Relaxed structures: Cmcm Sr3Sn2O7(100) on Pm-3m PbTiO3(100)

1 cell of Sr3Sn2O7(100) on 2 of PbTiO3(100), with [010] along [011]; the film is strained by −2.7% and −4.0% in the plane and +3.0% along its normal. The learned potential PET-MAD placed the film on the substrate, for up to three pairs of terminations. DFT then relaxed up to 6 Å on each side of the interface, with the rest of the substrate held and the rest of the film rigid, and the same atoms of each slab alone.

The interface (58 O, 10 Pb, 8 Sn, 12 Sr and 10 Ti atoms), relaxed in r2SCAN+rVV10:
98
Lattice="3.9296 3.9296 0 -3.9296 3.9296 0 0 0 51.84" pbc="T T F"
O 1.829 1.958 6.723
Pb -3.491 3.977 6.737
Pb 0.438 3.977 6.737
O 1.829 5.888 6.723
O -0.039 1.934 8.644
Ti -1.837 1.986 8.597
O -2.087 3.921 8.606
O 1.842 3.921 8.606
Ti -1.837 5.916 8.597
O -0.039 5.864 8.644
O 1.879 1.951 10.619
O 1.879 5.88 10.619
Pb -3.72 3.962 10.652
Pb 0.21 3.962 10.652
Ti -1.965 1.965 12.58
O 0 1.965 12.58
Ti 1.965 1.965 12.58
O -1.965 3.93 12.58
O 1.965 3.93 12.58
O 0 5.894 12.58
Pb 0 0 14.545
O -1.965 1.965 14.545
O 1.965 1.965 14.545
Pb 0 3.93 14.545
Ti -1.965 1.965 16.51
O 0 1.965 16.51
Ti 1.965 1.965 16.51
O -1.965 3.93 16.51
O 1.965 3.93 16.51
O 0 5.894 16.51
Pb 0 0 18.474
O -1.965 1.965 18.474
O 1.965 1.965 18.474
Pb 0 3.93 18.474
O 0.033 1.845 20.404
Ti -2.028 2.034 20.435
Ti 1.891 2.022 20.436
O -1.841 3.899 20.405
O 1.957 3.897 20.469
O 0.036 5.91 20.465
O -1.834 1.966 22.405
Pb -0.167 4.063 22.398
Pb 3.773 4.078 22.396
O -1.954 5.769 22.405
O 2.009 3.901 24.304
O 0.032 5.856 24.311
Ti 1.895 2.041 24.384
Ti 1.883 5.959 24.384
O 0.037 1.936 24.479
O -1.93 3.896 24.479
Sr -0.043 3.98 26.262
Sr 3.878 3.97 26.258
O 1.885 5.729 26.312
O -1.802 5.982 26.312
O 0.024 2.389 28.192
O -2.387 3.908 28.183
Sn -1.931 1.957 28.385
Sn -1.955 5.862 28.385
O 0.023 5.471 28.544
O 2.389 3.909 28.551
O -1.736 2.165 30.444
Sr 0.104 3.87 30.434
O -2.154 5.659 30.444
Sr 0.062 7.758 30.436
O 2.013 3.883 32.192
O 0.05 5.852 32.199
Sn -1.914 1.921 32.51
Sn -1.917 5.844 32.51
O 0.05 1.915 32.78
O -1.913 3.882 32.792
Sr 0.058 3.888 34.438
Sr 0.04 7.804 34.437
O 1.829 5.651 34.591
O -1.729 6.041 34.591
O -0.141 3.69 36.87
O -3.693 4.076 36.869
Sr -1.905 1.923 37.024
Sr -1.924 5.838 37.024
O 2.014 3.879 38.678
O 0.055 5.848 38.671
Sn 0.051 3.886 38.951
Sn 0.047 7.809 38.951
O 0.045 1.918 39.267
O -1.916 3.888 39.261
Sr -1.888 1.952 41.004
O 0.298 4.141 41.011
Sr -1.95 5.816 41.005
O -0.201 7.551 41.012
O 0.048 1.917 42.735
O -1.917 3.883 42.745
Sn 0.05 3.885 43.077
Sn 0.046 7.81 43.077
O 2.012 3.884 43.354
O 0.046 5.847 43.366
Sr -1.888 1.946 44.975
Sr -1.949 5.821 44.976
O -0.15 3.674 45.124
O -3.685 4.088 45.124

The strained slab of Cmcm Sr3Sn2O7(100) alone (28 O, 8 Sn and 12 Sr atoms), relaxed in r2SCAN+rVV10:
48
Lattice="3.9296 3.9296 0 -3.9296 3.9296 0 0 0 32" pbc="T T F"
O 1.892 5.708 6.589
O -1.78 5.972 6.59
Sr -0.03 4.044 6.711
Sr 3.817 3.964 6.71
O 0.02 2.421 8.514
O -2.415 3.913 8.507
Sn -1.941 1.962 8.65
Sn -1.958 5.873 8.649
O 2.418 3.916 8.855
O 0.018 5.445 8.851
O -1.745 2.169 10.726
Sr 0.095 3.868 10.744
O -2.156 5.672 10.726
Sr 0.066 7.769 10.745
O 2.01 3.889 12.479
O 0.047 5.858 12.486
Sn -1.917 1.927 12.797
Sn -1.92 5.851 12.797
O 0.047 1.922 13.067
O -1.915 3.889 13.079
Sr 0.055 3.894 14.725
Sr 0.037 7.81 14.724
O 1.826 5.658 14.878
O -1.731 6.047 14.878
O -0.143 3.696 17.157
O -3.695 4.083 17.156
Sr -1.907 1.929 17.311
Sr -1.927 5.844 17.311
O 2.012 3.885 18.965
O 0.053 5.854 18.958
Sn -3.885 3.886 19.238
Sn 0.049 3.892 19.238
O -1.918 3.894 19.548
O 0.042 1.924 19.555
Sr -1.89 1.958 21.291
O 0.296 4.148 21.298
Sr -1.953 5.822 21.292
O -0.204 7.558 21.299
O 0.045 1.924 23.022
O -1.919 3.889 23.032
Sn -3.886 3.886 23.364
Sn 0.047 3.891 23.363
O 2.01 3.89 23.641
O 0.043 5.853 23.653
Sr -1.891 1.952 25.262
Sr -1.952 5.828 25.263
O -0.152 3.68 25.411
O -3.688 4.094 25.411
